Relaxed structures from a DFT study of F on O's site in a stack of monoclinic HfO2(010) between TiN(001) electrodes with 3.7 more O per nm²

They can include metastable forms and reference structures, such as a clean host or a free molecule. Learned potentials proposed many of the starting structures, and made any amorphous part.

A periodic cell (FHf56N60O119Ti60), relaxed in r2SCAN:
296
Lattice="10.59 0 0 3.6134 10.0883 0 -0.6001 1.0899 30.2853" pbc="T T T"
N 4.67 1.222 0.086
N 11.137 2.074 0.111
N 7.021 2.888 0.095
N 2.927 3.762 0.055
N 9.384 4.55 0.116
N 11.789 6.214 0.09
N 7.654 7.097 0.097
N 3.525 7.965 0.082
N 10.008 8.753 0.124
N 5.918 9.674 0.056
N 5.3 5.442 0.165
Ti 8.768 0.363 2.132
N 6.72 0.793 2.112
N 2.603 1.648 2.121
N 9.082 2.467 2.123
N 4.969 3.315 2.121
N 11.453 4.155 2.127
N 3.233 5.849 2.13
N 9.705 6.662 2.123
N 5.596 7.545 2.113
N 12.066 8.351 2.117
N 7.963 9.206 2.138
N 3.846 10.053 2.107
Ti 4.672 1.202 2.169
Ti 11.134 2.069 2.151
Ti 7.02 2.903 2.182
Ti 2.914 3.747 2.175
Ti 9.391 4.559 2.183
N 7.337 4.996 2.151
Ti 5.295 5.431 2.203
Ti 11.764 6.243 2.187
Ti 7.648 7.104 2.195
Ti 3.541 7.957 2.178
Ti 10.004 8.77 2.18
Ti 5.91 9.65 2.166
Ti 4.965 3.311 4.249
Ti 5.593 7.539 4.239
Ti 12.065 8.372 4.242
N 8.769 0.374 4.265
Ti 6.719 0.788 4.267
N 4.657 1.217 4.27
Ti 2.594 1.646 4.274
N 11.134 2.06 4.276
Ti 9.085 2.463 4.269
N 7.025 2.892 4.277
N 2.913 3.744 4.269
Ti 11.453 4.15 4.3
N 9.392 4.57 4.274
Ti 7.334 4.983 4.302
N 5.282 5.423 4.276
Ti 3.229 5.85 4.278
N 11.759 6.261 4.27
Ti 9.698 6.672 4.263
N 7.646 7.1 4.265
N 3.535 7.952 4.267
N 10.014 8.779 4.272
Ti 7.962 9.212 4.292
N 5.903 9.63 4.264
Ti 3.842 10.059 4.274
Ti 5.279 5.418 6.346
Ti 7.632 7.091 6.338
Ti 8.769 0.365 6.389
N 6.711 0.786 6.42
Ti 4.642 1.233 6.372
N 2.594 1.641 6.429
Ti 0.546 2.07 6.41
N 9.081 2.47 6.434
Ti 7.017 2.873 6.374
N 4.964 3.317 6.404
Ti 2.924 3.752 6.36
N 11.452 4.171 6.423
Ti 9.387 4.566 6.363
N 7.331 4.978 6.428
N 3.222 5.861 6.417
Ti 11.754 6.279 6.354
N 9.694 6.673 6.411
N 5.59 7.527 6.391
Ti 3.537 7.964 6.358
N 12.064 8.368 6.415
Ti 10.013 8.776 6.366
N 7.959 9.208 6.42
Ti 5.908 9.62 6.359
N 3.845 10.056 6.418
N 8.767 0.36 8.43
N 2.92 3.769 8.417
N 5.274 5.425 8.443
N 7.628 7.08 8.376
N 3.544 7.973 8.428
N 5.906 9.634 8.447
N 4.644 1.212 8.455
N 7.008 2.849 8.487
Ti 11.49 4.259 8.545
N 9.402 4.558 8.459
N 11.729 6.308 8.45
N 10 8.76 8.489
Ti 6.734 0.817 8.568
Ti 2.571 1.606 8.557
N 0.554 2.095 8.611
Ti 9.131 2.49 8.594
Ti 7.298 4.922 8.565
Ti 3.263 5.932 8.559
Ti 9.636 6.627 8.552
Ti 5.691 7.502 8.632
Ti 7.971 9.244 8.553
Ti 3.824 9.978 8.565
Ti 4.876 3.33 8.653
Ti 11.983 8.34 8.675
O 9.267 6.654 10.447
O 5.798 7.569 10.444
O 4.86 3.271 10.463
O 11.782 4.317 10.516
O 7.316 4.554 10.481
O 3.219 6.34 10.457
O 8.155 9.303 10.514
O 3.615 9.864 10.546
O 6.967 0.813 10.576
O 2.365 1.548 10.62
O 9.225 2.258 10.581
O 11.774 8.533 10.604
Hf 0.615 2.493 11.181
Hf 6.51 2.719 11.351
Hf 4.194 8.013 11.445
Hf 9.811 8.376 11.391
Hf 12.423 10.421 11.615
Hf 7.132 10.497 11.88
Hf 2.57 5.189 11.976
Hf 8.108 5.638 11.961
O 5.147 1.483 12.478
O 10.398 1.421 12.689
O 4.145 6.506 12.777
O 9.603 6.797 12.812
O 5.645 9.131 12.752
O 6.547 4.063 12.949
O 10.994 9.241 12.921
O 7.728 1.674 13.015
O 1.169 3.852 12.959
O 9.107 4.267 13.016
O 2.982 9.038 12.966
O 3.78 4.051 13.101
O 8.355 9.142 13.051
O 12.191 6.454 13.186
O 6.877 6.585 13.193
O 2.539 1.419 13.386
Hf 5.252 5.364 13.982
Hf 10.575 5.399 13.998
Hf 4.455 10.416 13.997
Hf 9.727 10.521 13.977
Hf 7.906 3.217 14.431
Hf 7.057 8.2 14.43
Hf 12.326 8.164 14.399
Hf 2.581 3.126 14.502
O 6.203 2.12 15.124
O 0.884 2.02 15.235
O 5.384 7.099 15.167
O 10.699 7.098 15.217
O 9.335 4.518 15.535
O 3.183 9.559 15.502
O 5.853 9.553 15.541
O 8.51 9.613 15.526
O 11.149 9.582 15.505
O 1.371 4.536 15.561
O 4.046 4.533 15.561
O 6.697 4.555 15.573
O 8.803 2.058 15.895
O 2.72 7.11 15.857
O 8.021 7.137 15.867
O 3.562 2.074 15.952
Hf 10.535 3.136 16.61
Hf 5.263 3.151 16.615
Hf 4.431 8.15 16.585
Hf 9.718 8.213 16.58
Hf 12.469 10.388 16.931
Hf 2.648 5.41 17.026
Hf 7.953 5.435 17.037
Hf 7.123 10.445 17.035
O 5.261 1.417 17.74
O 4.355 6.473 17.741
O 9.651 6.505 17.742
O 10.432 1.435 17.779
O 1.209 4.035 18.084
O 6.522 4.024 18.107
O 3.031 9.051 18.137
O 5.674 9.069 18.073
O 10.984 9.194 18.061
O 3.863 4.024 18.164
O 9.148 4.044 18.182
O 8.322 9.058 18.168
O 2.559 1.427 18.503
F 7.881 1.504 18.48
O 6.999 6.475 18.5
O 12.296 6.497 18.488
Hf 5.271 5.413 19.197
Hf 10.591 5.438 19.193
Hf 9.687 10.428 19.248
Hf 4.456 10.455 19.193
Hf 2.58 3.155 19.628
Hf 7.024 8.189 19.63
Hf 12.344 8.205 19.633
Hf 7.883 3.29 19.7
O 0.876 2.087 20.332
O 6.198 2.113 20.291
O 5.313 7.129 20.325
O 10.613 7.166 20.313
O 1.355 4.544 20.749
O 4.01 4.547 20.672
O 9.302 4.583 20.693
O 3.173 9.588 20.657
O 5.81 9.575 20.741
O 8.449 9.595 20.662
O 11.11 9.622 20.717
O 6.661 4.573 20.772
O 8.835 2.104 21.03
O 3.515 2.092 21.076
O 2.673 7.131 21.081
O 7.969 7.146 21.092
Hf 5.212 3.16 21.792
Hf 10.527 3.161 21.791
Hf 4.371 8.193 21.79
Hf 9.675 8.203 21.805
Hf 2.618 5.411 22.242
Hf 7.053 10.466 22.226
Hf 12.38 10.493 22.22
Hf 7.916 5.474 22.279
O 5.157 1.449 22.879
O -0.118 1.47 22.955
O 4.311 6.488 22.962
O 9.614 6.524 22.973
O 1.196 4.014 23.288
O 3.832 4 23.3
O 6.48 4.067 23.288
O 9.15 4.071 23.334
O 2.983 9.094 23.294
O 5.621 9.063 23.268
O 8.273 9.086 23.264
O 10.955 9.086 23.251
O 7.819 1.512 23.592
O 1.624 6.509 23.606
O 2.499 1.412 23.696
O 6.945 6.522 23.674
Hf 9.748 10.489 24.329
Hf 5.27 5.418 24.395
Hf 10.595 5.413 24.403
Hf 4.404 10.4 24.398
Hf 2.602 3.098 24.838
Hf 7.887 3.205 24.817
Hf 12.336 8.203 24.824
Hf 7.068 8.257 24.852
O 6.18 2.105 25.445
O 5.446 7.03 25.64
O 10.719 7.15 25.627
O 8.547 9.561 25.727
O 0.986 1.852 25.816
O 3.973 4.473 25.776
O 3.21 9.346 25.812
O 1.334 4.373 25.892
O 9.353 4.577 25.868
O 5.772 9.553 25.882
O 11.157 9.756 25.865
O 2.723 6.815 26.012
O 8.91 2.104 26.132
O 6.687 4.484 26.073
O 8.175 7.112 26.056
O 3.567 2.043 26.342
Hf 9.759 8.411 26.843
Hf 5.199 3.115 26.941
Hf 4.215 7.981 26.866
Hf 10.492 3.19 27.207
Hf 2.52 5.238 27.426
Hf 8.127 5.595 27.373
Hf 5.82 10.899 27.471
Hf 8.093 1.027 27.629
O 10.07 1.265 28.244
O 6.35 1.977 28.207
O 11.151 5.079 28.221
O 1.745 2.711 28.251
O 8.714 3.75 28.283
O 4.171 4.308 28.311
O 5.011 9.061 28.348
O 11.137 9.293 28.309
O 6.528 6.041 28.384
O 3.06 6.956 28.379
O 9.112 7.267 28.37
O 7.469 10.346 28.363
Ti 10.934 5.271 30.144
N 8.159 1.43 30.22
Ti 6.637 6.11 30.193
Ti 7.451 10.283 30.171
Ti 3.194 11.122 30.229
Ti 6.144 1.918 30.267
Ti 1.979 2.708 30.258
Ti 8.503 3.634 30.259
Ti 4.357 4.368 30.269
Ti 2.691 6.984 30.274
Ti 9.065 7.679 30.263
Ti 5.029 8.69 30.259
Ti 11.426 9.354 30.276

A periodic cell (Hf56N60O120Ti60), relaxed in r2SCAN:
296
Lattice="10.59 0 0 3.6134 10.0883 0 -0.6001 1.0899 30.2853" pbc="T T T"
N 4.669 1.221 0.091
N 11.137 2.074 0.114
N 7.021 2.889 0.096
N 2.927 3.759 0.069
N 9.389 4.55 0.127
N 11.79 6.212 0.091
N 7.654 7.097 0.098
N 3.524 7.967 0.08
N 10.009 8.752 0.129
N 5.914 9.669 0.077
N 5.299 5.443 0.165
Ti 8.767 0.363 2.146
N 6.719 0.794 2.11
N 2.603 1.647 2.118
N 9.082 2.469 2.12
N 4.968 3.315 2.119
N 11.454 4.155 2.129
N 7.337 4.997 2.15
N 3.233 5.85 2.126
N 9.705 6.661 2.121
N 5.596 7.544 2.111
N 12.066 8.35 2.115
N 7.963 9.205 2.139
N 3.844 10.053 2.105
Ti 4.67 1.203 2.174
Ti 11.135 2.071 2.158
Ti 7.021 2.905 2.184
Ti 2.913 3.748 2.177
Ti 9.394 4.562 2.187
Ti 5.294 5.432 2.201
Ti 11.765 6.24 2.188
Ti 7.648 7.103 2.194
Ti 3.538 7.957 2.179
Ti 10.005 8.769 2.184
Ti 5.909 9.646 2.172
Ti 5.593 7.539 4.242
Ti 12.064 8.372 4.24
N 8.769 0.376 4.267
Ti 6.719 0.791 4.264
N 4.657 1.218 4.27
Ti 2.595 1.646 4.277
N 11.135 2.061 4.274
Ti 9.085 2.466 4.267
N 7.025 2.894 4.276
Ti 4.966 3.314 4.25
N 2.913 3.746 4.267
Ti 11.454 4.153 4.301
N 9.393 4.572 4.275
Ti 7.334 4.986 4.299
N 5.282 5.424 4.276
Ti 3.23 5.852 4.275
N 11.759 6.263 4.27
Ti 9.698 6.673 4.266
N 7.646 7.101 4.265
N 3.534 7.953 4.266
N 10.014 8.779 4.274
Ti 7.962 9.212 4.29
N 5.902 9.631 4.265
Ti 3.842 10.059 4.274
Ti 5.279 5.422 6.346
Ti 7.634 7.093 6.34
Ti 8.769 0.366 6.383
N 6.712 0.79 6.422
Ti 4.644 1.234 6.367
N 2.595 1.643 6.431
Ti 0.547 2.073 6.395
N 9.083 2.472 6.435
Ti 7.019 2.879 6.369
N 4.965 3.32 6.402
Ti 2.922 3.756 6.357
N 11.452 4.175 6.426
Ti 9.389 4.568 6.361
N 7.331 4.981 6.43
N 3.222 5.864 6.42
Ti 11.753 6.285 6.353
N 9.695 6.676 6.415
N 5.591 7.528 6.391
Ti 3.534 7.964 6.354
N 12.063 8.37 6.412
Ti 10.014 8.777 6.364
N 7.959 9.21 6.422
Ti 5.906 9.62 6.357
N 3.845 10.056 6.421
N 8.767 0.363 8.427
N 4.646 1.216 8.449
N 2.919 3.773 8.412
N 5.273 5.428 8.443
N 11.728 6.313 8.45
N 7.628 7.083 8.376
N 3.538 7.976 8.414
N 5.907 9.636 8.445
N 7.013 2.856 8.465
N 9.404 4.559 8.46
N 10.001 8.767 8.472
Ti 6.74 0.833 8.582
Ti 2.566 1.604 8.562
N 0.559 2.092 8.563
Ti 9.147 2.496 8.619
Ti 11.497 4.259 8.558
Ti 7.298 4.92 8.579
Ti 3.261 5.942 8.578
Ti 9.633 6.627 8.565
Ti 5.693 7.505 8.639
Ti 7.975 9.252 8.564
Ti 3.821 9.975 8.579
Ti 4.869 3.335 8.652
Ti 11.975 8.347 8.71
O 5.802 7.576 10.443
O 4.836 3.273 10.456
O 11.792 4.323 10.509
O 7.306 4.542 10.48
O 3.221 6.363 10.458
O 9.258 6.654 10.451
O 8.163 9.315 10.514
O 3.601 9.847 10.539
O 6.982 0.863 10.564
O 2.355 1.545 10.604
O 9.29 2.269 10.575
O 11.737 8.544 10.606
Hf 0.649 2.517 11.264
Hf 6.463 2.724 11.396
Hf 9.787 8.366 11.438
Hf 4.217 8.034 11.486
Hf 12.42 10.439 11.64
Hf 7.118 10.501 11.895
Hf 2.566 5.224 11.993
Hf 8.09 5.63 11.975
O 5.128 1.49 12.497
O 10.365 1.422 12.713
O 4.138 6.518 12.788
O 9.575 6.806 12.826
O 5.632 9.144 12.754
O 10.984 9.261 12.931
O 7.713 1.694 13.003
O 1.162 3.873 12.953
O 6.544 4.088 12.952
O 9.11 4.273 13.015
O 2.964 9.046 12.963
O 3.773 4.071 13.101
O 8.342 9.149 13.051
O 12.179 6.48 13.192
O 6.864 6.598 13.191
O 2.494 1.457 13.336
Hf 5.248 5.376 14.006
Hf 10.572 5.419 14.016
Hf 4.433 10.418 14.031
Hf 9.722 10.519 14.013
Hf 7.914 3.225 14.445
Hf 12.327 8.201 14.446
Hf 2.58 3.136 14.51
Hf 7.053 8.196 14.456
O 6.207 2.129 15.126
O 0.893 2.034 15.22
O 5.374 7.113 15.174
O 10.698 7.115 15.218
O 9.334 4.536 15.529
O 3.176 9.554 15.499
O 5.846 9.566 15.534
O 8.497 9.609 15.522
O 11.13 9.61 15.533
O 1.371 4.545 15.556
O 4.045 4.535 15.565
O 6.695 4.562 15.566
O 3.56 2.07 15.927
O 8.825 2.069 15.861
O 2.713 7.104 15.864
O 8.014 7.128 15.868
Hf 10.533 3.141 16.608
Hf 5.259 3.154 16.62
Hf 4.405 8.17 16.596
Hf 9.708 8.208 16.598
Hf 2.649 5.414 17.043
Hf 7.112 10.451 17.044
Hf 12.395 10.464 17.041
Hf 7.948 5.426 17.052
O 5.216 1.427 17.732
O 10.477 1.434 17.746
O 4.349 6.48 17.749
O 9.646 6.491 17.744
O 1.213 4.029 18.082
O 6.514 4.037 18.091
O 3.019 9.067 18.148
O 5.669 9.072 18.07
O 10.971 9.082 18.073
O 3.865 4.022 18.166
O 9.152 4.032 18.16
O 8.32 9.065 18.152
O 2.557 1.428 18.509
O 7.853 1.442 18.503
O 7 6.487 18.497
O 12.3 6.479 18.502
Hf 5.287 5.413 19.202
Hf 10.581 5.42 19.196
Hf 4.448 10.455 19.188
Hf 9.75 10.463 19.199
Hf 2.579 3.155 19.626
Hf 7.881 3.162 19.636
Hf 7.041 8.204 19.623
Hf 12.337 8.198 19.629
O 0.862 2.088 20.322
O 6.157 2.102 20.315
O 5.329 7.131 20.329
O 10.619 7.138 20.323
O 4.008 4.553 20.672
O 9.309 4.551 20.678
O 3.177 9.586 20.666
O 5.815 9.581 20.734
O 8.463 9.597 20.659
O 11.115 9.589 20.743
O 1.357 4.536 20.752
O 6.659 4.546 20.755
O 3.499 2.103 21.093
O 8.827 2.096 21.081
O 2.682 7.127 21.081
O 7.979 7.138 21.077
Hf 5.216 3.166 21.781
Hf 10.523 3.153 21.784
Hf 4.38 8.191 21.773
Hf 9.679 8.204 21.782
Hf 2.62 5.41 22.227
Hf 7.923 5.447 22.229
Hf 7.07 10.463 22.205
Hf 12.385 10.476 22.218
O 5.154 1.46 22.899
O -0.111 1.461 22.965
O 4.313 6.489 22.958
O 9.615 6.513 22.961
O 1.197 4.008 23.292
O 3.831 4.009 23.303
O 6.482 4.051 23.292
O 9.152 4.065 23.328
O 2.994 9.081 23.296
O 5.633 9.055 23.259
O 8.283 9.083 23.26
O 10.957 9.072 23.269
O 7.821 1.495 23.605
O 1.629 6.502 23.607
O 2.508 1.4 23.699
O 6.954 6.504 23.651
Hf 9.748 10.481 24.315
Hf 5.274 5.421 24.369
Hf 10.591 5.415 24.38
Hf 4.414 10.392 24.381
Hf 2.606 3.098 24.812
Hf 7.895 3.198 24.794
Hf 7.08 8.24 24.819
Hf 12.346 8.198 24.809
O 6.222 2.07 25.491
O 5.464 7.018 25.635
O 10.739 7.137 25.634
O 8.555 9.546 25.724
O 1.002 1.834 25.823
O 3.987 4.467 25.774
O 3.217 9.344 25.81
O 1.344 4.356 25.894
O 9.364 4.57 25.864
O 5.784 9.528 25.873
O 11.166 9.744 25.873
O 2.753 6.811 25.999
O 8.19 7.099 26.038
O 8.939 2.106 26.112
O 6.696 4.472 26.072
O 3.587 2.039 26.328
Hf 9.762 8.391 26.833
Hf 5.21 3.116 26.93
Hf 4.238 7.987 26.851
Hf 10.498 3.176 27.185
Hf 8.11 5.581 27.339
Hf 2.541 5.25 27.387
Hf 5.866 10.892 27.429
Hf 8.063 1.011 27.559
O 6.359 1.982 28.222
O 11.182 5.071 28.22
O 10.011 1.258 28.25
O 1.732 2.662 28.262
O 8.727 3.769 28.287
O 4.164 4.3 28.312
O 5.022 9.074 28.345
O 11.125 9.293 28.317
O 6.525 6.039 28.383
O 3.069 6.962 28.374
O 9.107 7.253 28.368
O 7.493 10.342 28.37
Ti 10.943 5.268 30.116
Ti 1.974 2.693 30.244
Ti 8.507 3.641 30.247
Ti 6.634 6.11 30.187
Ti 9.066 7.673 30.248
Ti 5.03 8.696 30.247
Ti 7.458 10.28 30.173
Ti 3.18 11.119 30.206
N 8.155 1.435 30.264
Ti 6.148 1.923 30.264
Ti 4.352 4.363 30.261
Ti 2.694 6.988 30.261
Ti 11.42 9.357 30.267

A periodic cell (FHf56N60O119Ti60), relaxed in HSE06:
296
Lattice="10.59 0 0 3.6134 10.0883 0 -0.6001 1.0899 30.2853" pbc="T T T"
Ti 6.744 0.855 0.019
Ti 2.569 1.595 0.004
Ti 9.111 2.566 0.015
Ti 4.943 3.272 0.02
Ti 3.302 5.905 0.019
Ti 9.656 6.573 0.007
Ti 5.636 7.609 0.01
Ti 12.011 8.258 0.032
N 4.668 1.225 0.129
N 7.022 2.883 0.136
N 2.93 3.761 0.097
N 11.79 6.212 0.121
N 7.655 7.095 0.125
N 3.521 7.97 0.115
N 5.908 9.673 0.107
N 11.139 2.072 0.162
N 9.389 4.548 0.155
N 5.298 5.444 0.197
N 10.005 8.751 0.164
N 6.718 0.793 2.111
N 2.602 1.647 2.122
N 9.084 2.47 2.125
N 4.966 3.317 2.124
N 11.457 4.155 2.13
N 3.235 5.851 2.131
N 9.704 6.658 2.124
N 5.597 7.545 2.113
N 12.062 8.345 2.119
N 7.962 9.203 2.144
N 3.841 10.052 2.109
Ti 8.763 0.357 2.179
Ti 4.676 1.199 2.208
Ti 11.135 2.076 2.191
Ti 7.015 2.917 2.222
Ti 2.918 3.752 2.213
Ti 9.395 4.565 2.222
N 7.335 4.996 2.156
Ti 5.296 5.437 2.232
Ti 11.766 6.242 2.221
Ti 7.646 7.098 2.225
Ti 3.538 7.95 2.215
Ti 10 8.758 2.215
Ti 5.908 9.643 2.208
Ti 4.962 3.306 4.249
Ti 5.598 7.543 4.233
Ti 12.063 8.382 4.233
N 8.769 0.375 4.271
Ti 6.721 0.788 4.263
N 4.657 1.217 4.27
Ti 2.593 1.645 4.279
N 11.135 2.058 4.27
Ti 9.085 2.456 4.258
N 7.025 2.891 4.277
N 2.915 3.744 4.27
Ti 11.454 4.139 4.31
N 9.392 4.57 4.273
Ti 7.329 4.979 4.308
N 5.282 5.423 4.275
Ti 3.233 5.848 4.28
N 11.759 6.261 4.27
Ti 9.694 6.674 4.262
N 7.645 7.099 4.266
N 3.535 7.952 4.267
N 10.012 8.778 4.271
Ti 7.965 9.216 4.293
N 5.903 9.631 4.264
Ti 3.842 10.066 4.285
Ti 8.768 0.358 6.35
Ti 4.638 1.234 6.333
Ti 7.019 2.879 6.332
Ti 2.928 3.763 6.326
Ti 9.388 4.573 6.326
Ti 5.281 5.423 6.316
Ti 11.752 6.28 6.32
Ti 7.631 7.085 6.308
Ti 3.533 7.957 6.319
Ti 10.009 8.769 6.327
Ti 5.912 9.605 6.319
N 6.712 0.786 6.42
N 2.596 1.64 6.43
Ti 0.551 2.076 6.363
N 9.085 2.47 6.433
N 4.965 3.318 6.397
N 11.455 4.177 6.421
N 7.33 4.977 6.428
N 3.223 5.864 6.417
N 9.692 6.67 6.41
N 5.592 7.525 6.386
N 12.06 8.367 6.412
N 7.961 9.204 6.417
N 3.843 10.052 6.417
N 7.629 7.078 8.345
N 8.765 0.362 8.379
N 4.645 1.209 8.412
N 7.018 2.849 8.437
N 2.923 3.771 8.377
N 9.405 4.552 8.426
N 5.273 5.428 8.416
N 11.727 6.309 8.419
N 3.539 7.974 8.388
N 9.997 8.76 8.447
N 5.906 9.638 8.406
Ti 6.744 0.838 8.536
Ti 2.571 1.579 8.52
Ti 11.506 4.265 8.504
Ti 7.291 4.915 8.529
Ti 3.272 5.947 8.529
Ti 9.625 6.616 8.52
Ti 7.984 9.249 8.517
Ti 3.817 9.956 8.523
N 0.562 2.096 8.573
Ti 9.142 2.511 8.571
Ti 4.863 3.334 8.603
Ti 5.702 7.503 8.589
Ti 11.963 8.33 8.64
O 4.854 3.256 10.407
O 3.211 6.35 10.428
O 9.259 6.65 10.415
O 5.788 7.594 10.395
O 6.983 0.861 10.527
O 9.26 2.254 10.527
O 1.211 4.302 10.476
O 7.317 4.539 10.456
O 8.172 9.311 10.483
O 3.598 9.842 10.496
O 2.374 1.52 10.571
O 11.745 8.548 10.56
Hf 0.638 2.482 11.133
Hf 6.478 2.727 11.338
Hf 4.197 8.011 11.418
Hf 9.805 8.359 11.371
Hf 12.422 10.427 11.575
Hf 8.102 5.627 11.938
Hf 7.132 10.481 11.858
Hf 2.568 5.195 11.952
O 5.142 1.473 12.458
O 10.407 1.409 12.636
O 4.145 6.5 12.746
O 5.644 9.134 12.734
O 9.6 6.785 12.782
O 1.171 3.866 12.933
O 6.544 4.071 12.937
O 2.977 9.04 12.939
O 10.99 9.247 12.892
O 7.723 1.679 12.99
O 9.098 4.273 13.015
O 8.349 9.141 13.034
O 3.773 4.062 13.088
O 12.186 6.455 13.169
O 6.877 6.582 13.177
O 2.528 1.426 13.348
Hf 5.247 5.371 13.97
Hf 10.573 5.4 13.985
Hf 4.452 10.422 13.971
Hf 9.729 10.52 13.959
Hf 7.9 3.215 14.418
Hf 7.055 8.193 14.42
Hf 12.325 8.164 14.378
Hf 2.575 3.125 14.48
O 6.203 2.116 15.112
O 0.88 2.024 15.208
O 5.383 7.102 15.152
O 10.697 7.101 15.197
O 9.334 4.512 15.53
O 5.852 9.549 15.527
O 3.183 9.556 15.484
O 8.51 9.604 15.514
O 11.151 9.575 15.49
O 1.37 4.528 15.552
O 4.044 4.528 15.551
O 6.695 4.546 15.568
O 2.719 7.114 15.847
O 3.562 2.074 15.936
O 8.807 2.058 15.883
O 8.021 7.137 15.862
Hf 5.258 3.148 16.607
Hf 10.534 3.132 16.601
Hf 4.428 8.152 16.576
Hf 9.717 8.209 16.572
Hf 12.472 10.388 16.917
Hf 2.648 5.414 17.017
Hf 7.953 5.434 17.032
Hf 7.123 10.447 17.025
O 5.254 1.418 17.737
O 4.352 6.473 17.732
O 9.649 6.504 17.737
O 10.434 1.431 17.765
O 1.207 4.041 18.08
O 6.519 4.029 18.105
O 3.029 9.058 18.13
O 5.674 9.075 18.066
O 10.982 9.202 18.054
O 3.86 4.032 18.16
O 9.146 4.051 18.183
O 8.32 9.066 18.167
O 2.555 1.428 18.499
F 7.882 1.506 18.477
O 6.997 6.473 18.501
O 12.292 6.497 18.486
Hf 5.27 5.417 19.196
Hf 10.592 5.441 19.194
Hf 9.685 10.429 19.249
Hf 4.458 10.458 19.192
Hf 2.579 3.154 19.628
Hf 7.024 8.186 19.631
Hf 12.343 8.204 19.632
Hf 7.88 3.289 19.703
O 0.877 2.09 20.332
O 6.202 2.113 20.294
O 5.315 7.132 20.325
O 10.616 7.168 20.314
O 4.012 4.54 20.673
O 9.303 4.577 20.7
O 3.172 9.583 20.656
O 5.812 9.572 20.743
O 8.452 9.588 20.664
O 11.11 9.617 20.72
O 1.357 4.538 20.755
O 6.662 4.567 20.779
O 8.836 2.109 21.042
O 3.52 2.092 21.082
O 2.675 7.133 21.086
O 7.972 7.146 21.1
Hf 5.211 3.159 21.802
Hf 10.527 3.16 21.802
Hf 4.37 8.195 21.795
Hf 9.674 8.2 21.814
Hf 2.619 5.416 22.249
Hf 7.057 10.469 22.234
Hf 12.381 10.497 22.228
Hf 7.921 5.473 22.288
O 5.156 1.451 22.895
O -0.12 1.469 22.963
O 4.312 6.489 22.966
O 9.615 6.521 22.982
O 1.196 4.021 23.302
O 3.833 4.01 23.312
O 6.482 4.071 23.303
O 2.984 9.1 23.298
O 5.623 9.072 23.273
O 8.275 9.091 23.274
O 10.956 9.095 23.26
O 9.151 4.076 23.354
O 7.824 1.509 23.618
O 1.627 6.506 23.625
O 2.5 1.415 23.71
O 6.948 6.519 23.689
Hf 5.272 5.424 24.405
Hf 10.597 5.414 24.424
Hf 4.41 10.403 24.411
Hf 9.754 10.492 24.351
Hf 7.889 3.201 24.843
Hf 12.338 8.203 24.836
Hf 2.6 3.099 24.856
Hf 7.073 8.251 24.864
O 6.192 2.098 25.484
O 10.723 7.15 25.642
O 5.446 7.034 25.656
O 8.554 9.551 25.74
O 0.992 1.847 25.841
O 3.979 4.475 25.792
O 3.22 9.34 25.813
O 1.339 4.366 25.921
O 9.358 4.574 25.896
O 5.776 9.546 25.894
O 11.155 9.743 25.89
O 2.726 6.828 26.042
O 6.688 4.481 26.091
O 8.174 7.118 26.088
O 8.902 2.116 26.183
O 3.573 2.054 26.362
Hf 4.221 7.992 26.889
Hf 9.76 8.405 26.867
Hf 5.199 3.132 26.963
Hf 10.493 3.183 27.247
Hf 2.525 5.255 27.446
Hf 8.126 5.597 27.402
Hf 5.854 10.89 27.483
Hf 8.07 1.038 27.675
O 10.034 1.269 28.299
O 6.342 2.005 28.256
O 1.729 2.661 28.301
O 8.73 3.771 28.332
O 4.154 4.301 28.343
O 11.179 5.062 28.264
O 11.117 9.308 28.348
O 6.539 6.014 28.433
O 3.068 6.96 28.411
O 9.121 7.256 28.399
O 5.011 9.076 28.372
O 7.475 10.359 28.42
Ti 10.956 5.281 30.18
Ti 6.625 6.109 30.237
Ti 7.465 10.277 30.222
N 8.151 1.428 30.261
Ti 3.181 11.101 30.251
